Relaxed point defects in VFeB6 (Pmn21)

Each is one defect in a periodic cell, named by the atoms that it adds and removes. Nearby atoms may have rearranged, and its site needn't be the most stable one. Unless it was free, the lattice is the bulk crystal's, which may come from another functional.

Cu in place of one V atom (B216CuFe36V35), relaxed in r2SCAN:
288
Lattice="-8.9832 0 5.2322 17.9665 0 0 0 22.6308 0" pbc="T T T"
Fe 0 1.119 0.003
Fe 2.994 1.118 0.004
Fe 5.989 1.117 0.004
Fe 8.983 1.118 0.004
Fe 11.978 1.117 0.004
Fe 14.972 1.118 0.004
Fe 0 5.542 0.022
Fe 2.994 5.537 0.035
Fe 5.98 5.541 0.035
Fe 8.983 5.513 0.031
Fe 11.986 5.541 0.035
Fe 14.973 5.537 0.035
B 1.497 2.612 0.681
B 4.492 2.608 0.681
B 7.483 2.61 0.68
B 10.483 2.61 0.68
B 13.474 2.608 0.681
B 16.47 2.612 0.681
B 1.501 6.943 0.746
B 16.466 6.943 0.746
B 7.502 6.956 0.738
B 10.464 6.956 0.738
B 1.497 16.095 0.746
B 4.491 16.095 0.747
B 7.487 16.092 0.748
B 10.48 16.092 0.748
B 13.475 16.095 0.747
B 16.469 16.095 0.746
B 1.497 20.753 0.683
B 4.492 20.752 0.684
B 7.486 20.752 0.683
B 10.48 20.752 0.683
B 13.475 20.752 0.684
B 16.469 20.753 0.683
B 4.49 6.944 0.751
B 13.476 6.944 0.751
B 1.499 9.834 0.783
B 4.496 9.831 0.786
B 7.496 9.813 0.794
B 10.471 9.813 0.794
B 13.471 9.831 0.786
B 16.468 9.834 0.783
B 1.499 12.839 0.784
B 4.492 12.84 0.784
B 7.484 12.836 0.787
B 10.482 12.836 0.787
B 13.474 12.84 0.784
B 16.468 12.839 0.784
B -1.497 18.016 0.936
B 1.497 18.016 0.936
B 4.492 18.016 0.936
B 7.487 18.015 0.936
B 10.48 18.015 0.936
B 13.474 18.016 0.936
B -1.496 4.485 0.961
B 1.496 4.485 0.961
B 4.492 4.478 0.959
B 7.483 4.485 0.959
B 10.483 4.485 0.959
B 13.474 4.478 0.959
B -1.497 22.604 0.974
B 1.497 22.604 0.974
B 4.492 22.604 0.974
B 7.486 22.604 0.973
B 10.48 22.604 0.973
B 13.475 22.604 0.974
B 0 2.238 1.646
B 2.995 2.239 1.646
B 5.988 2.239 1.646
B 8.983 2.241 1.645
B 11.978 2.239 1.646
B 14.972 2.239 1.646
B 0 6.839 1.633
B 2.999 6.828 1.64
B 5.996 6.845 1.635
B 11.97 6.845 1.635
B 14.968 6.828 1.64
B 0 9.814 1.65
B 0 20.331 1.646
B 2.994 20.33 1.646
B 5.989 20.33 1.646
B 8.983 20.33 1.646
B 11.978 20.33 1.646
B 14.972 20.33 1.646
B 8.983 6.81 1.655
B 2.999 9.81 1.655
B 5.993 9.811 1.655
B 8.983 9.79 1.666
B 11.973 9.811 1.655
B 14.967 9.81 1.655
B 0 12.801 1.662
B 2.995 12.8 1.662
B 5.987 12.798 1.666
B 8.983 12.797 1.669
B 11.979 12.798 1.666
B 14.971 12.8 1.662
B 0 15.752 1.664
B 2.993 15.755 1.662
B 5.989 15.753 1.663
B 8.983 15.753 1.662
B 11.977 15.753 1.663
B 14.973 15.755 1.662
B -2.994 0.377 1.94
B 0 0.377 1.939
B 2.994 0.377 1.94
B 5.989 0.377 1.939
B 8.983 0.378 1.94
B 11.978 0.377 1.939
B -2.997 4.852 1.925
B 0 4.875 1.934
B 2.997 4.852 1.925
B 5.99 4.869 1.927
B 8.983 4.856 1.927
B 11.977 4.869 1.927
B -2.994 18.502 1.914
B 0 18.502 1.914
B 2.994 18.502 1.914
B 5.989 18.502 1.914
B 8.983 18.503 1.914
B 11.977 18.502 1.914
V -1.523 8.231 2.527
V 1.523 8.231 2.527
V -1.506 11.298 2.526
V 1.506 11.298 2.526
V 4.492 11.292 2.53
V 7.487 11.302 2.541
V 10.479 11.302 2.541
V 13.475 11.292 2.53
V -1.501 14.258 2.519
V 1.501 14.258 2.519
V 4.488 14.259 2.517
V 7.488 14.257 2.517
V 10.478 14.257 2.517
V 13.479 14.259 2.517
Fe -1.497 3.365 2.602
Fe 1.497 3.365 2.602
Fe 4.492 3.36 2.601
Fe 7.486 3.366 2.603
Fe 10.481 3.366 2.603
Fe 13.474 3.36 2.601
V 4.491 8.226 2.564
V 7.485 8.23 2.569
V 10.482 8.23 2.569
V 13.476 8.226 2.564
Fe -4.492 21.507 2.62
Fe -1.497 21.506 2.62
Fe 1.497 21.506 2.62
Fe 4.492 21.507 2.62
Fe 7.486 21.506 2.62
Fe 10.481 21.506 2.62
Fe -4.493 17.083 2.652
Fe -1.497 17.083 2.653
Fe 1.497 17.083 2.653
Fe 4.493 17.083 2.652
Fe 7.486 17.086 2.653
Fe 10.48 17.086 2.653
B -2.995 1.873 3.299
B 0 1.875 3.299
B 2.995 1.873 3.299
B 5.989 1.873 3.298
B 8.983 1.874 3.298
B 11.978 1.873 3.298
B 0 6.486 3.335
B -2.994 20.016 3.298
B 0 20.017 3.297
B 2.994 20.016 3.298
B 5.989 20.017 3.298
B 8.983 20.017 3.298
B 11.977 20.017 3.298
B -2.996 6.54 3.356
B 2.996 6.54 3.356
B 5.992 6.528 3.35
B 11.975 6.528 3.35
B 8.983 6.554 3.368
B -2.994 9.802 3.399
B 0 9.847 3.378
B 2.994 9.802 3.399
B 5.987 9.804 3.396
B 8.983 9.804 3.4
B 11.979 9.804 3.396
B -2.996 12.812 3.405
B 0 12.809 3.405
B 2.996 12.812 3.405
B 5.989 12.814 3.407
B 8.983 12.816 3.409
B 11.978 12.814 3.407
B -2.994 15.685 3.377
B 0 15.682 3.377
B 2.994 15.685 3.377
B 5.99 15.684 3.376
B 8.983 15.685 3.375
B 11.977 15.684 3.376
B -5.988 4.614 3.55
B 5.988 4.614 3.55
B -5.989 0.023 3.589
B -2.994 0.022 3.59
B 0 0.022 3.589
B 2.994 0.022 3.59
B 5.989 0.023 3.589
B 8.983 0.022 3.589
B -2.996 4.618 3.551
B 0 4.589 3.558
B 2.996 4.618 3.551
B 8.983 4.593 3.557
B -5.989 18.147 3.576
B -2.994 18.146 3.575
B 0 18.147 3.575
B 2.994 18.146 3.575
B 5.989 18.147 3.576
B 8.983 18.146 3.576
B -4.492 2.297 4.262
B -1.5 2.294 4.261
B 1.5 2.294 4.261
B 4.492 2.297 4.262
B 7.486 2.297 4.262
B 10.48 2.297 4.262
B -1.508 6.846 4.269
B 1.508 6.846 4.269
B -4.499 6.875 4.27
B 4.499 6.875 4.27
B 7.482 6.877 4.275
B 10.484 6.877 4.275
B -4.492 9.844 4.278
B 4.492 9.844 4.278
B 7.486 9.846 4.277
B 10.481 9.846 4.277
B -1.501 9.856 4.281
B 1.501 9.856 4.281
B -4.492 12.835 4.276
B -1.498 12.831 4.276
B 1.498 12.831 4.276
B 4.492 12.835 4.276
B 7.484 12.834 4.276
B 10.483 12.834 4.276
B -4.492 15.796 4.264
B -1.497 15.793 4.264
B 1.497 15.793 4.264
B 4.492 15.796 4.264
B 7.486 15.794 4.261
B 10.481 15.794 4.261
B -4.491 20.388 4.263
B -1.497 20.388 4.263
B 1.497 20.388 4.263
B 4.491 20.388 4.263
B 7.486 20.388 4.263
B 10.48 20.388 4.263
B -7.483 4.123 4.532
B -4.492 4.124 4.527
B -1.502 4.118 4.536
B 1.502 4.118 4.536
B 4.492 4.124 4.527
B 7.483 4.123 4.532
B -7.486 17.772 4.545
B -4.491 17.772 4.545
B -1.496 17.771 4.545
B 1.496 17.771 4.545
B 4.491 17.772 4.545
B 7.486 17.772 4.545
B -4.492 22.25 4.555
B -1.497 22.249 4.555
B 1.497 22.249 4.555
B 4.492 22.25 4.555
B -7.486 22.25 4.555
B 7.486 22.25 4.555
Cu 0 8.323 4.786
V -5.98 8.396 5.135
V -2.988 8.382 5.129
V 2.988 8.382 5.129
V 5.98 8.396 5.135
V 8.983 8.382 5.137
V 8.983 11.35 5.143
V -5.991 11.353 5.15
V -2.997 11.358 5.143
V 2.997 11.358 5.143
V 5.991 11.353 5.15
V 0 11.353 5.162
V -5.987 14.407 5.188
V -2.994 14.409 5.186
V 0 14.389 5.186
V 2.994 14.409 5.186
V 5.987 14.407 5.188
V 8.983 14.41 5.186
Fe -5.988 19.264 5.22
Fe -2.994 19.264 5.219
Fe 0 19.265 5.219
Fe 2.994 19.264 5.219
Fe 5.988 19.264 5.22
Fe 8.983 19.265 5.219

Cu in place of one Fe atom (B216CuFe35V36), relaxed in r2SCAN:
288
Lattice="-8.9832 0 5.2322 17.9665 0 0 0 22.6308 0" pbc="T T T"
Fe 0.001 1.136 0.007
Fe 2.996 1.131 0.007
Fe 8.984 1.148 0.011
Fe 14.973 1.131 0.007
Fe 5.969 1.158 0.007
Fe 11.999 1.158 0.007
Fe 0.001 5.555 0.035
Fe 2.994 5.559 0.035
Fe 5.99 5.557 0.035
Fe 8.984 5.558 0.035
Fe 11.978 5.557 0.035
Fe 14.975 5.559 0.035
B 1.498 2.619 0.684
B 4.487 2.627 0.683
B 7.485 2.627 0.681
B 10.483 2.627 0.681
B 13.482 2.627 0.683
B 16.47 2.619 0.684
B 1.498 16.101 0.731
B 4.494 16.093 0.739
B 7.482 16.084 0.727
B 10.486 16.084 0.727
B 13.474 16.093 0.739
B 16.471 16.102 0.731
B 1.498 20.762 0.667
B 4.497 20.76 0.679
B 13.471 20.759 0.679
B 16.471 20.762 0.667
B 7.48 20.862 0.664
B 10.488 20.862 0.664
B 1.497 6.953 0.758
B 4.492 6.953 0.758
B 7.487 6.953 0.758
B 10.481 6.953 0.758
B 13.476 6.953 0.758
B 16.471 6.953 0.758
B 1.498 9.823 0.786
B 4.492 9.822 0.786
B 7.487 9.822 0.786
B 10.481 9.822 0.786
B 13.476 9.822 0.786
B 16.47 9.823 0.786
B 1.497 12.829 0.778
B 4.491 12.827 0.779
B 7.486 12.826 0.778
B 10.482 12.826 0.778
B 13.477 12.827 0.779
B 16.471 12.829 0.778
B -1.491 18.028 0.944
B 1.493 18.028 0.944
B 4.493 18.02 0.937
B 13.475 18.02 0.937
B 7.458 0.018 0.983
B 10.51 0.018 0.983
B -1.497 4.488 0.959
B 1.499 4.488 0.959
B 4.491 4.493 0.958
B 7.487 4.492 0.958
B 10.481 4.492 0.958
B 13.478 4.493 0.958
B 7.445 17.985 0.951
B 10.523 17.985 0.951
B -1.493 22.61 0.972
B 1.495 22.61 0.972
B 4.491 22.615 0.976
B 13.477 22.615 0.976
B 0.001 2.245 1.649
B 5.986 2.262 1.65
B 11.982 2.262 1.65
B 0.001 6.84 1.646
B 2.995 6.841 1.646
B 5.99 6.841 1.646
B 8.984 6.841 1.646
B 11.979 6.841 1.646
B 14.973 6.841 1.646
B 0.001 15.746 1.648
B 8.984 15.744 1.649
B 0.001 20.345 1.625
B 2.991 20.334 1.644
B 14.977 20.334 1.644
B 6.001 20.36 1.631
B 8.984 20.369 1.562
B 11.967 20.36 1.631
B 2.994 2.246 1.651
B 14.974 2.246 1.651
B 8.984 2.253 1.652
B 0.001 9.803 1.655
B 2.995 9.802 1.655
B 5.989 9.802 1.656
B 8.984 9.802 1.655
B 11.979 9.802 1.655
B 14.973 9.802 1.655
B 0.001 12.787 1.658
B 2.994 12.785 1.659
B 5.989 12.785 1.659
B 8.984 12.784 1.659
B 11.979 12.785 1.659
B 14.974 12.785 1.659
B 2.996 15.745 1.651
B 5.99 15.744 1.654
B 11.978 15.744 1.654
B 14.972 15.745 1.651
B -2.989 0.382 1.944
B 0.001 0.386 1.945
B 2.99 0.382 1.944
B 5.985 0.408 1.945
B 8.984 0.407 1.947
B 11.984 0.408 1.945
B -2.993 4.869 1.928
B 0.001 4.865 1.928
B 2.995 4.869 1.929
B 5.989 4.868 1.928
B 8.984 4.868 1.928
B 11.979 4.868 1.928
B -2.991 18.503 1.914
B 0.001 18.529 1.943
B 2.993 18.503 1.914
B 5.987 18.516 1.917
B 11.981 18.516 1.918
B 8.984 18.533 1.99
V -1.496 11.28 2.528
V 1.498 11.28 2.527
V 4.493 11.282 2.528
V 7.487 11.282 2.527
V 10.481 11.282 2.527
V 13.475 11.282 2.528
V -1.495 14.248 2.511
V 1.497 14.248 2.511
V 4.494 14.242 2.511
V 7.488 14.243 2.512
V 10.48 14.243 2.512
V 13.474 14.242 2.511
Fe -1.496 3.377 2.605
Fe 1.498 3.377 2.605
Fe 4.491 3.383 2.605
Fe 7.486 3.381 2.605
Fe 10.483 3.381 2.605
Fe 13.477 3.383 2.605
V -1.496 8.23 2.569
V 1.498 8.23 2.569
V 4.492 8.23 2.569
V 7.487 8.23 2.57
V 10.481 8.23 2.57
V 13.476 8.23 2.569
Fe -1.524 17.039 2.633
Fe 1.525 17.039 2.633
Fe -4.492 17.077 2.649
Fe 4.493 17.077 2.649
Fe -4.489 21.516 2.618
Fe -1.493 21.522 2.617
Fe 1.495 21.522 2.618
Fe 4.491 21.515 2.618
Fe 7.486 21.529 2.626
Fe 10.482 21.529 2.626
Fe 7.479 17.071 2.651
Fe 10.489 17.071 2.651
B 8.984 19.964 3.244
B -2.992 1.884 3.303
B 0.001 1.884 3.301
B 2.994 1.884 3.303
B 5.989 1.885 3.301
B 8.984 1.884 3.302
B 11.979 1.885 3.301
B -2.983 20.011 3.298
B 0.001 19.998 3.252
B 2.985 20.011 3.298
B 5.993 20.014 3.284
B 11.975 20.014 3.284
B -2.993 6.542 3.362
B 0.001 6.543 3.362
B 2.995 6.542 3.361
B 5.99 6.544 3.362
B 8.984 6.542 3.362
B 11.978 6.544 3.362
B -2.994 9.796 3.397
B 0.001 9.796 3.397
B 2.995 9.796 3.397
B 5.989 9.797 3.397
B 8.984 9.797 3.397
B 11.979 9.797 3.397
B -2.994 12.8 3.399
B 0.001 12.802 3.399
B 2.996 12.8 3.399
B 5.99 12.802 3.399
B 8.984 12.802 3.399
B 11.978 12.802 3.399
B -3.004 15.657 3.363
B 0.001 15.671 3.363
B 3.006 15.657 3.364
B 5.99 15.676 3.367
B 8.984 15.681 3.364
B 11.978 15.676 3.367
B -5.991 0.028 3.594
B -2.98 0.027 3.599
B 0.001 0.034 3.601
B 2.982 0.027 3.599
B 5.993 0.028 3.594
B 8.984 0.025 3.592
B -5.988 4.625 3.552
B -2.993 4.622 3.553
B 0.001 4.621 3.552
B 2.995 4.622 3.553
B 5.99 4.625 3.552
B 8.984 4.622 3.553
B -5.988 18.148 3.576
B -2.992 18.133 3.576
B 0.001 18.062 3.573
B 2.994 18.133 3.576
B 5.989 18.148 3.576
B 8.984 18.129 3.597
B 7.498 20.381 4.244
B 10.47 20.381 4.244
B -4.494 2.311 4.261
B -1.497 2.306 4.264
B 1.499 2.306 4.264
B 4.496 2.311 4.261
B 7.488 2.305 4.262
B 10.481 2.305 4.262
B -4.491 6.884 4.277
B -1.496 6.884 4.277
B 1.498 6.884 4.277
B 4.493 6.884 4.277
B 7.487 6.884 4.277
B 10.481 6.884 4.277
B -4.491 9.839 4.277
B -1.496 9.839 4.278
B 1.498 9.839 4.278
B 4.493 9.839 4.277
B 7.487 9.84 4.277
B 10.481 9.84 4.277
B -4.492 12.821 4.269
B -1.497 12.821 4.269
B 1.499 12.821 4.269
B 4.494 12.821 4.269
B 7.487 12.824 4.269
B 10.481 12.824 4.269
B -4.492 15.787 4.256
B -1.508 15.76 4.255
B 1.51 15.76 4.255
B 4.494 15.787 4.256
B 7.487 15.786 4.255
B 10.482 15.786 4.255
B -4.488 20.389 4.257
B -1.484 20.385 4.257
B 1.486 20.385 4.257
B 4.49 20.389 4.257
B -7.485 4.136 4.53
B -4.493 4.14 4.53
B -1.497 4.137 4.53
B 1.498 4.137 4.53
B 4.495 4.139 4.53
B 7.486 4.136 4.53
B -4.491 17.768 4.545
B 4.492 17.768 4.545
B -1.524 17.655 4.554
B 1.526 17.655 4.554
B -7.486 17.756 4.555
B 7.487 17.756 4.555
B -1.486 22.237 4.585
B 1.488 22.238 4.586
B -7.489 22.251 4.555
B -4.488 22.258 4.555
B 4.49 22.258 4.554
B 7.491 22.251 4.555
V -5.989 8.379 5.132
V -2.994 8.379 5.131
V 0.001 8.379 5.132
V 2.996 8.379 5.131
V 5.99 8.379 5.132
V 8.984 8.381 5.132
V -5.988 11.342 5.143
V -2.994 11.341 5.144
V 0.001 11.34 5.143
V 2.996 11.341 5.144
V 5.99 11.342 5.143
V 8.984 11.342 5.142
V -5.989 14.394 5.18
V -3.002 14.38 5.181
V 0.001 14.385 5.18
V 3.004 14.38 5.181
V 5.99 14.394 5.18
V 8.984 14.397 5.179
Cu 0.001 19.098 5.23
Fe -5.987 19.266 5.217
Fe -2.991 19.254 5.214
Fe 2.993 19.255 5.214
Fe 5.989 19.266 5.217
Fe 8.984 19.27 5.224

Cu in place of one B atom (B215CuFe36V36), relaxed in r2SCAN:
288
Lattice="-8.9832 0 5.2322 17.9665 0 0 0 22.6308 0" pbc="T T T"
Fe 0.001 1.108 0.01
Fe 2.999 1.106 0.009
Fe 5.983 1.102 0.012
Fe 8.984 1.11 0.011
Fe 11.985 1.102 0.012
Fe 14.969 1.106 0.009
Fe 0.001 5.536 0.03
Fe 2.985 5.544 0.039
Fe 14.983 5.544 0.039
Fe 5.987 5.553 0.041
Fe 11.981 5.553 0.041
Fe 8.984 5.476 0.13
B 1.5 2.595 0.688
B 4.493 2.606 0.689
B 7.481 2.6 0.691
B 10.487 2.6 0.691
B 13.475 2.606 0.689
B 16.468 2.595 0.688
B 1.51 6.977 0.726
B 16.458 6.977 0.726
B 1.498 16.098 0.74
B 4.492 16.097 0.74
B 7.487 16.097 0.741
B 10.481 16.097 0.741
B 13.476 16.097 0.74
B 16.47 16.098 0.74
B 1.498 20.745 0.685
B 4.492 20.743 0.685
B 7.487 20.747 0.685
B 10.481 20.747 0.685
B 13.476 20.743 0.685
B 16.47 20.745 0.685
B 7.483 6.947 0.771
B 10.485 6.947 0.771
B 4.487 6.951 0.752
B 13.482 6.951 0.752
B 1.5 9.848 0.769
B 4.495 9.847 0.779
B 7.488 9.833 0.777
B 10.48 9.833 0.777
B 13.474 9.847 0.779
B 16.469 9.848 0.769
B 1.497 12.844 0.776
B 4.492 12.845 0.776
B 7.487 12.842 0.774
B 10.481 12.842 0.774
B 13.476 12.845 0.776
B 16.471 12.844 0.776
B -1.496 18.014 0.935
B 1.498 18.014 0.935
B 4.492 18.014 0.935
B 7.487 18.014 0.934
B 10.481 18.014 0.934
B 13.476 18.014 0.935
B -1.484 4.469 0.97
B 1.486 4.469 0.97
B 4.486 4.484 0.967
B 7.484 4.471 0.979
B 10.485 4.471 0.979
B 13.483 4.484 0.967
B -1.498 22.596 0.977
B 1.499 22.596 0.977
B 4.492 22.592 0.977
B 7.486 22.598 0.977
B 10.482 22.598 0.977
B 13.476 22.592 0.977
B 0.001 6.969 1.486
B 5.98 6.843 1.649
B 8.984 6.83 1.64
B 11.988 6.844 1.65
B 2.995 6.854 1.635
B 14.973 6.854 1.635
B 0.001 9.815 1.643
B 3.002 9.827 1.647
B 8.984 9.815 1.646
B 14.967 9.827 1.647
B 0.001 20.326 1.648
B 2.995 20.324 1.647
B 5.99 20.325 1.647
B 8.984 20.327 1.647
B 11.978 20.325 1.647
B 14.973 20.324 1.647
B 0.001 2.227 1.654
B 2.998 2.227 1.652
B 5.988 2.228 1.654
B 8.984 2.238 1.653
B 11.981 2.228 1.654
B 14.97 2.227 1.652
B 5.991 9.821 1.651
B 11.978 9.821 1.651
B 0.001 12.802 1.656
B 2.994 12.803 1.656
B 5.991 12.803 1.655
B 8.984 12.8 1.653
B 11.977 12.803 1.655
B 14.974 12.803 1.656
B 0.001 15.756 1.656
B 2.995 15.757 1.656
B 5.99 15.756 1.657
B 8.984 15.756 1.656
B 11.978 15.756 1.657
B 14.973 15.756 1.656
B -2.997 0.363 1.943
B 0.001 0.359 1.942
B 2.998 0.363 1.943
B 5.987 0.365 1.943
B 8.984 0.369 1.943
B 11.981 0.365 1.943
B 0.001 4.791 1.942
B -2.981 4.853 1.934
B 2.983 4.852 1.934
B 5.985 4.859 1.936
B 11.984 4.859 1.936
B -2.993 18.498 1.913
B 0.001 18.499 1.913
B 2.995 18.498 1.913
B 5.99 18.499 1.913
B 8.984 18.5 1.913
B 11.978 18.499 1.913
B 8.984 4.833 1.963
V -1.561 8.32 2.515
V 1.563 8.32 2.515
V -1.497 11.31 2.522
V 1.499 11.31 2.522
V 4.493 11.303 2.521
V 7.489 11.301 2.517
V 10.479 11.301 2.517
V 13.475 11.303 2.521
V -1.496 14.263 2.511
V 1.498 14.263 2.511
V 4.492 14.261 2.509
V 7.488 14.261 2.508
V 10.48 14.261 2.508
V 13.476 14.261 2.509
Fe -1.508 3.314 2.605
Fe 1.51 3.314 2.605
Fe 7.475 3.341 2.616
Fe 10.493 3.341 2.616
Fe 4.491 3.358 2.609
Fe 13.477 3.358 2.609
V 4.493 8.237 2.562
V 7.488 8.238 2.555
V 10.48 8.239 2.555
V 13.475 8.237 2.562
Fe -4.491 17.082 2.649
Fe -1.496 17.083 2.65
Fe 1.498 17.083 2.65
Fe 4.493 17.082 2.649
Fe 7.487 17.083 2.65
Fe 10.481 17.083 2.65
Fe -4.491 21.495 2.623
Fe -1.497 21.498 2.623
Fe 1.499 21.498 2.623
Fe 4.493 21.495 2.623
Fe 7.487 21.5 2.623
Fe 10.481 21.5 2.623
B -2.996 1.861 3.308
B 0.001 1.855 3.305
B 2.998 1.861 3.308
B 5.986 1.866 3.308
B 8.984 1.866 3.305
B 11.982 1.866 3.308
Cu 0.001 6.485 3.283
B -2.994 20.012 3.299
B 0.001 20.013 3.299
B 2.995 20.012 3.299
B 5.99 20.012 3.299
B 8.984 20.014 3.299
B 11.978 20.012 3.299
B -2.991 6.546 3.356
B 2.992 6.546 3.356
B 5.987 6.532 3.356
B 8.984 6.531 3.36
B 11.981 6.532 3.356
B -3.001 9.817 3.392
B 0.001 9.797 3.384
B 3.003 9.817 3.392
B 5.99 9.813 3.388
B 8.984 9.815 3.383
B 11.978 9.813 3.388
B -2.992 12.818 3.396
B 0.001 12.816 3.396
B 2.994 12.818 3.396
B 5.99 12.819 3.397
B 8.984 12.821 3.395
B 11.978 12.819 3.397
B -2.993 15.687 3.369
B 0.001 15.687 3.37
B 2.995 15.687 3.369
B 5.99 15.686 3.37
B 8.984 15.686 3.369
B 11.978 15.686 3.37
B -5.986 0.016 3.593
B -2.996 0.016 3.593
B 0.001 0.017 3.593
B 2.998 0.016 3.593
B 5.988 0.016 3.593
B 8.984 0.019 3.592
B 0.001 4.521 3.582
B -5.988 4.604 3.56
B -2.987 4.609 3.56
B 2.989 4.609 3.56
B 5.99 4.604 3.56
B 8.984 4.597 3.568
B -5.989 18.144 3.574
B -2.993 18.144 3.574
B 0.001 18.145 3.574
B 2.995 18.144 3.575
B 5.99 18.144 3.574
B 8.984 18.145 3.574
B -4.489 2.292 4.27
B -1.504 2.285 4.275
B 1.505 2.285 4.274
B 4.491 2.292 4.27
B 7.484 2.288 4.273
B 10.484 2.288 4.273
B -4.5 6.884 4.272
B 4.501 6.884 4.272
B 7.481 6.885 4.255
B 10.487 6.885 4.255
B -1.589 6.952 4.326
B 1.591 6.952 4.325
B -1.497 9.843 4.266
B 1.499 9.843 4.266
B -4.495 9.859 4.27
B 4.497 9.859 4.27
B 7.485 9.863 4.263
B 10.483 9.863 4.263
B -4.49 12.84 4.266
B -1.496 12.837 4.265
B 1.497 12.837 4.265
B 4.492 12.84 4.266
B 7.486 12.84 4.266
B 10.482 12.84 4.266
B -4.491 15.796 4.258
B -1.496 15.796 4.258
B 1.498 15.796 4.258
B 4.492 15.796 4.258
B 7.487 15.795 4.257
B 10.481 15.795 4.257
B -4.491 20.381 4.265
B -1.497 20.384 4.265
B 1.498 20.384 4.265
B 4.493 20.381 4.265
B 7.487 20.384 4.265
B 10.481 20.384 4.265
B -7.487 4.117 4.536
B -4.489 4.125 4.536
B -1.495 4.108 4.546
B 1.497 4.108 4.546
B 4.491 4.125 4.536
B 7.489 4.117 4.536
B -7.486 17.768 4.544
B -4.491 17.768 4.544
B -1.496 17.769 4.544
B 1.498 17.769 4.544
B 4.492 17.768 4.544
B 7.487 17.768 4.544
B -7.485 22.244 4.558
B -4.491 22.24 4.558
B -1.497 22.244 4.559
B 1.499 22.244 4.559
B 4.493 22.24 4.558
B 7.486 22.244 4.558
V -5.98 8.404 5.123
V -3.015 8.404 5.147
V 0.001 8.378 5.131
V 3.017 8.404 5.147
V 5.982 8.404 5.123
V 8.984 8.414 5.081
V -5.989 11.362 5.139
V -2.995 11.363 5.136
V 0.001 11.357 5.138
V 2.997 11.363 5.136
V 5.991 11.362 5.139
V 8.984 11.363 5.133
V -5.986 14.411 5.18
V -2.994 14.409 5.18
V 0.001 14.407 5.178
V 2.996 14.409 5.18
V 5.988 14.411 5.18
V 8.984 14.408 5.18
Fe -5.988 19.258 5.22
Fe -2.994 19.258 5.22
Fe 0.001 19.259 5.22
Fe 2.995 19.258 5.22
Fe 5.99 19.258 5.22
Fe 8.984 19.26 5.22
